Relaxed structures from a DFT study of these cases:
- an O vacancy with added 2 F near the interface of amorphous HfO2 on amorphous In3GaZn2O8
- an O vacancy near the interface of amorphous HfO2 on amorphous In3GaZn2O8

They can include metastable forms and reference structures, such as a clean host or a free molecule. Learned potentials proposed many of the starting structures, and made any amorphous part.

A periodic cell (F2Ga10Hf40In30O159Zn20, charge +1, net moment 1 μB), relaxed in r2SCAN:
261
Lattice="11 0 0 0 11 0 0 0 26.6804" pbc="T T T"
O 4.367 5.786 0.314
In 1.723 9.28 0.296
O 5.064 0.062 0.515
Ga 0.825 4.1 0.719
O 3.486 8.294 0.691
O 10.5 5.414 0.886
In 9.653 1.84 0.964
Zn 5.056 1.895 1.14
O 0.397 7.815 1.131
O 7.014 5.353 1.383
Zn 6.921 7.442 1.418
O 7.42 9.717 1.47
O 8.864 7.377 1.574
In 9.619 9.404 1.828
O 0.584 2.628 1.885
O 1.95 5.086 1.916
In 4.885 9.539 1.928
O 0.693 10.247 1.929
In 1.888 0.979 1.961
In 3.664 6.542 2.089
Zn 7.243 0.469 2.325
In 8.875 5.287 2.305
Zn 5.915 4.154 2.363
Ga 0.749 6.475 2.391
O 9.249 0.42 2.49
O 3.572 2.15 2.525
O 6.456 2.322 2.511
O 5.376 7.64 2.719
O 9.148 3.236 2.789
O 3.12 10.395 2.877
Zn 3.008 3.867 3.232
O 2.13 7.365 3.256
O 4.624 5.038 3.425
O 5.782 10.746 3.54
O 10.511 5.922 3.635
In 1.564 9.259 3.746
Zn 4.188 0.801 3.892
O 10.308 9.125 3.941
Zn 7.692 2.603 4.016
In 10.938 3.515 4
O 7.89 5.571 4.217
O 0.651 1.441 4.305
In 9.962 0.193 4.52
O 7.374 8.212 4.495
In 5.858 6.616 4.573
In 9.251 7.374 4.634
O 1.809 4.097 4.687
O 8.025 0.847 4.91
In 6.669 9.933 5.249
O 3.414 0.581 5.58
O 3.9 6.758 5.638
O 9.754 3.795 5.718
O 6.934 3.259 5.79
O 1.805 8.991 5.796
Ga 8.044 4.756 5.979
In 1.608 1.348 6.178
In 2.725 5.099 6.273
O 6.697 6.07 6.396
O 4.877 9.376 6.41
Ga 3.354 8.275 6.503
O 10.746 10.994 6.487
O 9.813 7.739 6.596
F 3.11 2.95 6.657
In 7.603 1.467 6.907
Zn 5.269 3.381 6.925
Zn 0.224 9.069 6.916
Ga 4.364 0.034 7.113
O 7.555 10.357 7.074
O 5.514 1.48 7.241
O 1.147 5.364 7.561
In 10.601 3.939 7.699
O 4.376 4.904 7.66
O 8.706 5.092 7.784
F 2.566 0.129 7.898
O 0.79 2.151 7.965
Zn 5.77 6.388 7.981
Ga 8.964 6.932 7.988
O 9.033 2.253 8.145
O 2.919 7.999 8.312
In 10.295 0.491 8.52
O 7.412 7.588 8.757
O 0.472 9.656 8.823
Zn 1.479 6.656 8.979
In 6.983 9.713 8.954
O 4.832 10.553 8.995
O 6.166 3.378 9.153
O 10.361 6.979 9.277
Zn 5.471 1.486 9.357
Zn 1.913 1.974 9.491
O 7.178 0.797 9.605
In 2.532 9.652 9.593
In 8.137 3.56 9.657
In 4.332 4.393 9.729
O 9.051 9.985 9.698
O 3.832 2.345 9.778
O 10.201 4.204 9.863
O 5.299 6.329 9.888
Ga 10.461 8.752 10.226
O 2.64 5.609 10.288
O 10.435 1.157 10.502
O 2.24 0.389 10.702
O 1.33 7.99 10.715
Ga 9.857 5.903 10.801
In 7.037 7.085 10.914
O 6.481 9.101 10.963
O 8.05 5.258 11.113
In 3.778 7.152 11.149
In 8.503 0.536 11.197
O 1.645 2.908 11.268
O 9.139 7.659 11.349
O 3.613 9.161 11.473
O 8.438 2.659 11.642
In 10.572 2.978 11.638
Ga 5.192 10.068 11.781
Zn 0.722 0.336 11.874
In 3.527 1.834 11.893
O 4.09 4.024 12.04
O 10.79 9.646 12.079
O 5.405 0.869 12.165
In 2.033 4.757 12.151
O 10.885 5.232 12.212
O 5.448 6.752 12.537
In 1.299 8.288 12.806
Zn 8.052 4.157 12.86
O 7.969 10.648 12.971
O 2.638 6.587 13.147
In 9.126 8.798 13.128
O 10.786 1.476 13.174
Ga 5.015 5.074 13.231
O 2.593 0.941 13.545
O 5.214 9.822 13.702
O 6.413 4.057 13.771
O 10.688 7.469 13.892
O 1.236 3.893 13.969
Zn 5.879 7.973 14.043
O 7.734 7.703 14.1
Hf 6.383 0.422 14.266
O 9.209 4.505 14.385
Hf 10.957 5.548 14.393
Zn 3.357 10.351 14.376
O 2.258 8.736 14.64
Hf 1.202 1.996 14.707
Zn 9.82 0.688 14.757
O 4.325 5.28 14.956
O 5.192 1.913 15.076
Hf 3.14 6.976 15.35
O 8.099 0.399 15.386
O 0.519 10.906 15.376
Zn 8.296 6.714 15.595
O 10.466 2.391 15.694
O 4.894 7.963 15.695
Hf 5.821 3.89 15.761
O 1.489 5.893 15.814
O 2.48 2.363 16.223
O 9.988 5.922 16.241
O 5.87 10.759 16.174
O 7.483 2.774 16.344
O 3.125 10.701 16.303
Hf 9.255 3.829 16.436
O 6.939 5.447 16.371
Hf 1.372 9.711 16.715
Hf 4.345 1.201 16.863
O 7.648 7.943 17.054
Hf 5.821 8.932 17.225
Hf 7.8 0.91 17.334
O 4.671 3.399 17.331
O 2.487 7.825 17.252
O 10.799 8.277 17.374
O 0.147 4.114 17.583
Hf 0.657 6.407 17.656
O 9.496 10.689 17.657
Hf 2.027 3.32 17.909
O 9.24 2.091 18.232
O 8.628 4.647 18.198
O 5.958 1.279 18.314
Hf 7.086 6.02 18.35
Hf 9.051 8.81 18.347
O 5.317 7.396 18.44
O 4.507 9.918 18.52
O 7.238 10.035 18.521
O 1.296 10.668 18.481
O 3.37 1.884 18.672
O 2.198 5.187 18.703
O 0.902 2.141 19.113
Hf 10.492 0.574 19.237
O 5.978 4.824 19.335
Hf 10.06 3.693 19.434
Hf 3.632 8.167 19.414
Hf 5.246 3.008 19.453
O 10.695 5.887 19.489
O 8.353 7.192 19.486
O 1.521 7.736 19.74
O 10.021 9.495 19.999
Hf 5.912 10.72 20.046
Hf 2.509 0.694 20.107
O 6.842 2.454 20.497
Hf 1.546 5.791 20.643
O 4.529 1.059 20.724
O 9.832 1.958 20.692
O 8.721 4.522 20.713
O 3.644 6.574 20.653
O 2.732 9.733 20.744
O 5.09 9.05 20.906
O 0.64 0.199 21.006
O 0.495 4.007 21.026
O 4.296 3.706 21.141
Hf 9.312 6.362 21.145
Hf 0.718 9.087 21.2
O 7.35 10.677 21.38
O 2.303 1.944 21.72
O 0.124 6.996 21.868
Hf 7.505 3.501 21.991
Hf 0.312 2.16 22.092
O 8.052 7.636 22.08
Hf 4.415 5.511 22.234
O 6.429 5.222 22.373
O 2.27 5.649 22.536
Hf 3.918 9.164 22.609
Hf 4.164 2.172 22.659
Hf 8.231 9.546 22.662
O 1.978 8.583 22.825
O 10.248 9.408 22.797
O 4.221 0.064 23.11
O 8.878 5.388 23.064
O 6.21 2.377 23.243
O 8.938 2.626 23.249
O 4.811 7.392 23.262
O 4.059 4.069 23.636
O 0.614 0.694 23.719
O 0.46 3.277 23.807
Hf 7.279 6.615 23.795
Hf 1.369 6.885 23.831
O 8.643 10.937 24.241
O 7.287 8.675 24.253
Hf 9.745 4.23 24.531
O 3.226 1.853 24.558
Hf 7.56 1.718 24.661
Hf 10.531 10.26 24.696
O 3.77 9.232 24.839
O 6.155 0.222 24.925
O 10.948 5.928 24.898
O 5.772 5.824 24.981
O 2.824 6.323 25.045
O 0.605 8.518 25.247
Hf 4.146 0.149 25.267
Hf 1.186 1.911 25.264
O 8.037 3.547 25.437
O 8.423 6.301 25.474
Hf 3.862 4.349 25.607
Hf 4.507 7.416 25.585
Hf 7.314 9.93 26.077
O 10.868 0.578 26.2
O 10.592 3.135 26.179
O 9.305 9.178 26.215
O 2.172 3.528 26.27
Zn 6.768 4.71 26.276
Hf 10.044 7.144 26.345
O 5.272 3.201 26.431
O 2.397 0.336 26.511
O 7.969 1.002 26.619
O 6.057 8.339 26.551

A periodic cell (F2Ga10Hf40In30O159Zn20), relaxed in HSE06:
261
Lattice="11 0 0 0 11 0 0 0 26.6804" pbc="T T T"
O 5.202 3.356 0.048
O 4.357 5.881 0.315
In 1.718 9.28 0.3
O 5.052 0.036 0.517
Ga 0.806 4.109 0.719
O 3.496 8.343 0.686
O 10.465 5.408 0.885
In 9.648 1.852 0.971
O 0.426 7.787 1.091
Zn 5.013 1.816 1.214
O 7.057 5.419 1.38
Zn 6.928 7.496 1.45
O 7.434 9.747 1.467
O 8.883 7.418 1.556
In 9.61 9.431 1.836
O 0.582 2.612 1.858
O 1.942 5.105 1.883
O 0.677 10.229 1.912
In 1.86 0.968 1.974
Zn 5.802 4.13 2.033
In 4.84 9.556 1.964
In 3.66 6.571 2.105
In 8.872 5.306 2.346
Zn 7.246 0.468 2.401
Ga 0.747 6.476 2.385
O 9.261 0.438 2.49
O 6.471 2.321 2.487
O 3.53 2.119 2.57
O 5.365 7.669 2.728
O 9.163 3.256 2.793
O 3.075 10.393 2.884
Zn 3.022 3.886 3.225
O 2.119 7.399 3.213
O 4.655 5.029 3.301
O 10.496 5.988 3.627
O 5.744 10.736 3.55
In 1.526 9.261 3.749
Zn 4.136 0.775 3.948
O 10.279 9.153 3.935
Zn 7.65 2.635 4.006
In 10.932 3.49 4.022
O 0.627 1.435 4.329
O 7.925 5.588 4.253
In 9.933 0.206 4.543
O 7.352 8.172 4.512
O 1.778 4.178 4.617
In 5.838 6.55 4.552
In 9.249 7.399 4.665
O 7.993 0.824 4.888
In 6.626 9.882 5.247
O 3.35 0.537 5.614
O 3.846 6.7 5.571
O 9.756 3.741 5.718
O 6.952 3.237 5.793
O 1.772 8.956 5.767
Ga 8.049 4.742 5.983
In 1.562 1.314 6.223
In 2.671 5.066 6.283
O 4.819 9.338 6.291
O 6.597 5.962 6.376
Ga 3.327 8.218 6.451
O 10.717 10.988 6.5
F 2.984 2.936 6.616
O 9.798 7.785 6.61
In 7.556 1.438 6.893
Zn 5.36 3.435 7.028
Zn 0.246 9.075 6.951
O 7.471 10.345 7.068
Ga 4.343 10.968 7.113
O 5.468 1.459 7.226
O 1.095 5.325 7.562
In 10.557 3.909 7.712
O 4.277 4.894 7.667
O 8.748 5.143 7.711
F 2.53 0.177 7.928
O 0.734 2.127 8.003
Zn 5.744 6.341 7.99
Ga 8.972 6.956 8.001
O 8.978 2.211 8.143
O 2.852 7.965 8.246
In 10.261 0.466 8.539
O 7.388 7.579 8.739
O 0.499 9.664 8.847
O 4.742 10.373 8.911
O 6.183 3.542 9.007
Zn 1.487 6.623 8.966
In 6.933 9.724 8.97
Zn 5.398 1.432 9.298
O 10.355 6.966 9.301
Zn 1.924 1.955 9.494
In 2.612 9.639 9.561
O 7.11 0.77 9.676
In 8.069 3.475 9.688
In 4.344 4.385 9.73
O 9.047 9.935 9.68
O 3.825 2.372 9.835
O 10.109 4.17 9.861
O 5.254 6.351 9.898
Ga 10.474 8.742 10.213
O 2.637 5.581 10.304
O 10.377 1.12 10.519
O 2.248 0.357 10.716
O 1.368 7.979 10.724
Ga 9.807 5.868 10.801
In 7.008 7.067 10.877
O 6.504 9.089 10.997
O 8.002 5.239 11.126
In 8.452 0.486 11.182
In 3.741 7.131 11.175
O 1.595 2.875 11.283
O 9.104 7.62 11.346
O 3.64 9.138 11.479
In 10.536 2.939 11.62
O 8.416 2.631 11.669
Zn 0.694 0.306 11.836
Ga 5.204 10.039 11.812
In 3.518 1.809 11.887
O 4.06 4.004 12.073
In 2.01 4.718 12.133
O 10.775 9.604 12.071
O 5.383 0.834 12.247
O 10.858 5.192 12.2
O 5.42 6.725 12.553
In 1.275 8.255 12.797
Zn 8.022 4.146 12.866
O 7.986 10.635 12.993
In 9.102 8.761 13.093
O 10.805 1.454 13.178
Ga 4.98 5.056 13.249
O 2.603 6.55 13.157
O 2.621 0.954 13.571
O 5.222 9.792 13.735
O 6.389 4.057 13.798
O 10.671 7.439 13.874
O 1.236 3.885 13.97
Zn 5.871 7.936 14.051
O 7.734 7.747 14.161
Hf 6.38 0.403 14.265
O 9.191 4.503 14.396
Hf 10.949 5.521 14.371
Zn 3.35 10.338 14.375
O 2.244 8.728 14.614
Hf 1.205 1.986 14.692
Zn 9.82 0.689 14.751
O 4.317 5.273 14.982
O 5.214 1.904 15.114
Hf 3.116 6.966 15.337
O 8.093 0.434 15.395
O 0.518 10.906 15.402
Zn 8.302 6.711 15.612
O 10.471 2.401 15.688
O 4.874 7.941 15.713
Hf 5.818 3.89 15.779
O 1.478 5.869 15.802
O 2.474 2.339 16.236
O 9.997 5.91 16.236
O 5.878 10.752 16.197
O 3.133 10.682 16.314
O 7.482 2.789 16.385
Hf 9.262 3.823 16.441
O 6.936 5.447 16.391
Hf 1.377 9.707 16.724
Hf 4.342 1.198 16.869
O 7.642 7.931 17.089
O 2.435 7.808 17.217
Hf 5.813 8.92 17.224
Hf 7.794 0.914 17.336
O 4.653 3.388 17.342
O 10.782 8.272 17.392
O 0.153 4.112 17.594
Hf 0.651 6.399 17.63
O 9.481 10.692 17.68
Hf 2.035 3.317 17.905
O 9.254 2.092 18.234
O 8.648 4.659 18.205
O 5.954 1.276 18.334
Hf 7.098 6.016 18.359
Hf 9.046 8.814 18.367
O 5.321 7.397 18.463
O 4.511 9.903 18.537
O 7.229 10.032 18.528
O 1.295 10.669 18.493
O 3.373 1.89 18.688
O 2.195 5.187 18.703
O 0.915 2.144 19.121
Hf 10.5 0.581 19.238
O 5.98 4.811 19.318
Hf 10.072 3.696 19.436
Hf 5.244 3.005 19.468
O 10.715 5.901 19.498
O 8.364 7.191 19.503
Hf 3.672 8.167 19.47
O 1.563 7.752 19.775
O 10.03 9.502 20.012
Hf 5.906 10.72 20.039
Hf 2.509 0.708 20.121
O 6.842 2.469 20.511
Hf 1.559 5.801 20.639
O 4.532 1.062 20.735
O 9.849 1.964 20.691
O 8.73 4.525 20.716
O 3.659 6.553 20.678
O 2.742 9.756 20.773
O 5.083 9.043 20.917
O 0.647 0.211 21.011
O 0.499 4.016 21.028
Hf 9.331 6.361 21.145
O 4.322 3.711 21.181
Hf 0.732 9.098 21.206
O 7.342 10.664 21.371
O 2.314 1.954 21.736
O 0.138 7.002 21.874
Hf 7.501 3.527 21.995
Hf 0.322 2.173 22.093
O 8.076 7.643 22.08
Hf 4.404 5.511 22.283
O 6.426 5.248 22.373
O 2.267 5.644 22.545
Hf 3.919 9.179 22.627
Hf 8.253 9.555 22.648
Hf 4.175 2.178 22.682
O 1.99 8.578 22.828
O 10.268 9.417 22.8
O 4.231 0.075 23.127
O 8.868 5.395 23.059
O 8.944 2.647 23.238
O 6.222 2.389 23.252
O 4.832 7.413 23.265
O 0.624 0.714 23.724
O 4.08 4.063 23.689
O 0.454 3.286 23.809
Hf 7.27 6.643 23.771
Hf 1.37 6.89 23.834
O 7.302 8.698 24.232
O 8.658 10.944 24.214
Hf 9.747 4.241 24.528
Hf 7.591 1.717 24.644
O 3.249 1.854 24.591
Hf 10.543 10.273 24.698
O 3.763 9.241 24.828
O 6.159 0.254 24.947
O 10.939 5.947 24.898
O 5.763 5.843 24.979
O 2.844 6.334 25.032
O 0.617 8.538 25.243
Hf 4.144 0.146 25.282
Hf 1.19 1.928 25.271
O 8.019 3.554 25.412
O 8.414 6.298 25.457
Hf 4.519 7.455 25.6
Hf 3.865 4.409 25.657
Hf 7.329 9.952 26.081
O 10.877 0.594 26.191
O 10.576 3.141 26.172
O 2.151 3.574 26.242
Zn 6.906 4.867 26.241
O 9.314 9.191 26.2
Hf 10.037 7.158 26.363
O 2.395 0.336 26.521
O 6.088 8.353 26.528
O 8.01 1.011 26.58

A periodic cell (F2Ga10Hf40In30O159Zn20), relaxed in HSE06:
261
Lattice="11 0 0 0 11 0 0 0 26.6804" pbc="T T T"
O 4.359 5.79 0.312
In 1.721 9.255 0.301
O 5.065 0.039 0.507
Ga 0.819 4.096 0.719
O 3.484 8.283 0.678
O 10.495 5.41 0.897
In 9.65 1.829 0.961
Zn 5.087 1.882 1.097
O 0.384 7.813 1.127
O 7.033 5.316 1.407
Zn 6.91 7.4 1.405
O 7.431 9.704 1.468
O 8.855 7.372 1.568
In 9.617 9.404 1.821
In 1.889 0.968 1.892
O 0.585 2.609 1.866
O 1.941 5.091 1.913
In 4.891 9.506 1.909
O 0.69 10.241 1.923
In 3.674 6.536 2.089
In 8.887 5.296 2.336
Zn 7.239 0.424 2.36
O 3.55 2.171 2.421
Zn 5.933 4.122 2.388
Ga 0.749 6.481 2.389
O 9.242 0.422 2.494
O 6.424 2.275 2.559
O 5.39 7.623 2.731
O 9.145 3.237 2.782
O 3.121 10.388 2.799
Zn 3.002 3.859 3.225
O 2.136 7.395 3.21
O 4.622 5.029 3.406
O 10.514 5.956 3.64
O 5.771 10.684 3.558
Zn 4.215 0.828 3.737
In 1.575 9.279 3.72
O 10.271 9.123 3.914
Zn 7.74 2.507 4.031
In 10.947 3.499 3.988
O 0.582 1.448 4.301
O 7.934 5.601 4.253
In 9.95 0.17 4.539
In 5.8 6.563 4.621
O 1.816 4.092 4.686
In 9.256 7.39 4.678
O 7.308 8.114 4.732
O 8.003 0.731 4.956
In 6.652 9.907 5.301
O 3.274 0.78 5.359
O 3.856 6.803 5.629
O 9.796 3.697 5.696
O 7.023 3.147 5.78
O 1.817 9.07 5.753
Ga 8.094 4.693 5.936
In 1.503 1.457 6.176
In 2.701 5.087 6.313
O 6.468 5.682 6.374
O 4.774 9.538 6.389
O 10.736 0.042 6.504
Ga 3.334 8.318 6.511
O 9.832 7.873 6.597
Ga 4.269 0.257 6.766
F 2.961 2.944 6.772
In 7.563 1.422 6.981
Zn 0.286 9.141 6.951
Zn 5.517 3.624 7.052
O 7.417 10.352 7.168
O 5.445 1.511 7.319
O 8.82 5.23 7.587
O 1.107 5.37 7.566
In 10.568 3.949 7.717
O 4.246 4.95 7.716
F 2.763 0.183 7.876
O 0.762 2.142 8.028
Zn 5.852 6.309 8.047
Ga 9.026 7.01 7.983
O 9.026 2.261 8.13
O 2.863 8.041 8.284
In 10.305 0.513 8.559
O 7.408 7.575 8.72
O 0.533 9.726 8.846
O 6.254 3.736 8.961
Zn 1.513 6.651 8.994
In 6.999 9.724 9.087
O 10.375 6.988 9.285
Zn 5.361 1.329 9.368
Zn 1.978 2.017 9.502
In 2.612 9.658 9.634
O 4.849 10.358 9.59
O 7.2 0.914 9.651
In 8.07 3.407 9.738
O 9.083 9.967 9.703
O 10.092 4.195 9.848
In 4.367 4.422 9.753
O 3.881 2.414 9.869
O 5.282 6.397 9.934
Ga 10.513 8.759 10.23
O 2.66 5.626 10.338
O 10.398 1.168 10.53
O 2.263 0.407 10.707
O 1.323 8 10.715
Ga 9.823 5.887 10.796
In 7.038 7.065 10.934
O 6.618 9.08 11.139
In 8.494 0.521 11.212
O 8.027 5.252 11.156
In 3.788 7.139 11.236
O 1.62 2.918 11.281
O 9.156 7.64 11.34
Ga 5.134 10.117 11.531
In 10.562 2.988 11.634
O 3.544 9.108 11.644
O 8.441 2.654 11.713
Zn 0.725 0.352 11.857
In 3.544 1.856 11.926
O 4.071 4.037 12.099
O 10.81 9.648 12.093
O 5.403 0.864 12.221
In 2.025 4.75 12.163
O 10.87 5.202 12.199
O 5.446 6.722 12.585
In 1.322 8.3 12.804
Zn 8.037 4.185 12.889
O 8.067 10.69 13.023
In 9.13 8.784 13.091
O 10.806 1.497 13.175
O 2.611 6.573 13.193
Ga 4.998 5.07 13.287
O 2.599 0.961 13.56
O 5.218 9.845 13.688
O 6.4 4.051 13.808
O 10.702 7.462 13.867
O 1.235 3.908 13.988
Zn 5.89 8.04 13.995
O 7.749 7.761 14.137
Hf 6.366 0.404 14.216
Zn 3.384 10.336 14.339
O 9.197 4.548 14.409
Hf 10.964 5.556 14.391
Zn 9.785 0.709 14.713
Hf 1.192 1.996 14.706
O 2.235 8.743 14.672
O 4.32 5.274 15.011
O 5.206 1.909 15.102
O 8.075 0.431 15.397
Hf 3.142 6.981 15.365
O 0.496 10.932 15.394
Zn 8.291 6.713 15.592
O 10.45 2.415 15.681
O 4.899 7.963 15.683
Hf 5.825 3.879 15.785
O 1.486 5.904 15.83
O 2.467 2.36 16.237
O 5.872 10.76 16.195
O 10 5.93 16.252
O 3.123 10.705 16.29
O 7.484 2.79 16.392
Hf 9.256 3.841 16.443
O 6.952 5.439 16.388
Hf 1.378 9.723 16.685
Hf 4.346 1.194 16.857
O 7.644 7.929 17.08
Hf 5.818 8.929 17.209
Hf 7.787 0.906 17.324
O 4.664 3.382 17.348
O 2.493 7.822 17.276
O 10.799 8.28 17.385
O 0.145 4.111 17.599
Hf 0.648 6.407 17.652
O 9.476 10.683 17.673
Hf 2.025 3.313 17.913
O 9.252 2.081 18.24
O 8.639 4.653 18.216
O 5.95 1.266 18.332
Hf 7.086 6.019 18.355
O 5.314 7.391 18.439
Hf 9.047 8.808 18.352
O 4.501 9.899 18.526
O 7.227 10.021 18.529
O 1.294 10.672 18.476
O 3.368 1.884 18.682
O 2.186 5.183 18.711
O 0.906 2.136 19.125
Hf 10.493 0.57 19.229
O 5.979 4.809 19.326
Hf 10.058 3.683 19.436
Hf 3.626 8.152 19.398
Hf 5.245 2.994 19.452
O 10.694 5.885 19.507
O 8.353 7.189 19.503
O 1.516 7.73 19.758
O 10.024 9.493 20.003
Hf 5.902 10.7 20.037
Hf 2.503 0.683 20.096
O 6.834 2.453 20.513
Hf 1.54 5.789 20.64
O 4.524 1.044 20.726
O 9.84 1.949 20.697
O 8.726 4.511 20.73
O 3.634 6.563 20.654
O 2.725 9.723 20.745
O 5.077 9.035 20.907
O 0.643 0.194 21.002
O 0.495 4 21.029
Hf 9.312 6.353 21.143
O 4.303 3.696 21.151
Hf 0.715 9.084 21.197
O 7.33 10.649 21.386
O 2.307 1.933 21.718
O 0.119 6.991 21.882
Hf 7.491 3.505 21.996
Hf 0.323 2.155 22.076
O 8.06 7.628 22.098
Hf 4.402 5.503 22.231
O 6.419 5.228 22.379
O 2.265 5.647 22.537
Hf 3.911 9.154 22.598
Hf 4.162 2.161 22.653
Hf 8.225 9.539 22.669
O 1.972 8.575 22.826
O 10.241 9.409 22.805
O 4.216 0.053 23.113
O 8.864 5.378 23.07
O 6.204 2.375 23.254
O 8.913 2.628 23.26
O 4.803 7.383 23.261
O 4.052 4.061 23.638
O 0.604 0.691 23.718
O 0.439 3.265 23.804
Hf 7.275 6.607 23.792
Hf 1.361 6.881 23.825
O 8.637 10.926 24.247
O 7.285 8.666 24.261
Hf 9.732 4.226 24.535
O 3.221 1.84 24.559
Hf 7.557 1.716 24.66
Hf 10.53 10.258 24.698
O 3.775 9.22 24.827
O 6.153 0.217 24.928
O 10.94 5.928 24.901
O 5.769 5.825 24.988
O 2.824 6.319 25.039
Hf 1.176 1.917 25.249
Hf 4.142 0.132 25.254
O 0.604 8.519 25.252
O 8.034 3.536 25.446
O 8.42 6.284 25.474
Hf 3.855 4.356 25.603
Hf 4.503 7.412 25.578
Hf 7.313 9.927 26.078
O 10.865 0.588 26.194
O 10.585 3.135 26.181
O 9.307 9.174 26.218
O 2.161 3.532 26.257
Zn 6.77 4.709 26.283
O 5.271 3.217 26.428
Hf 10.032 7.134 26.354
O 2.387 0.3 26.489
O 7.971 0.997 26.615
O 6.05 8.336 26.559
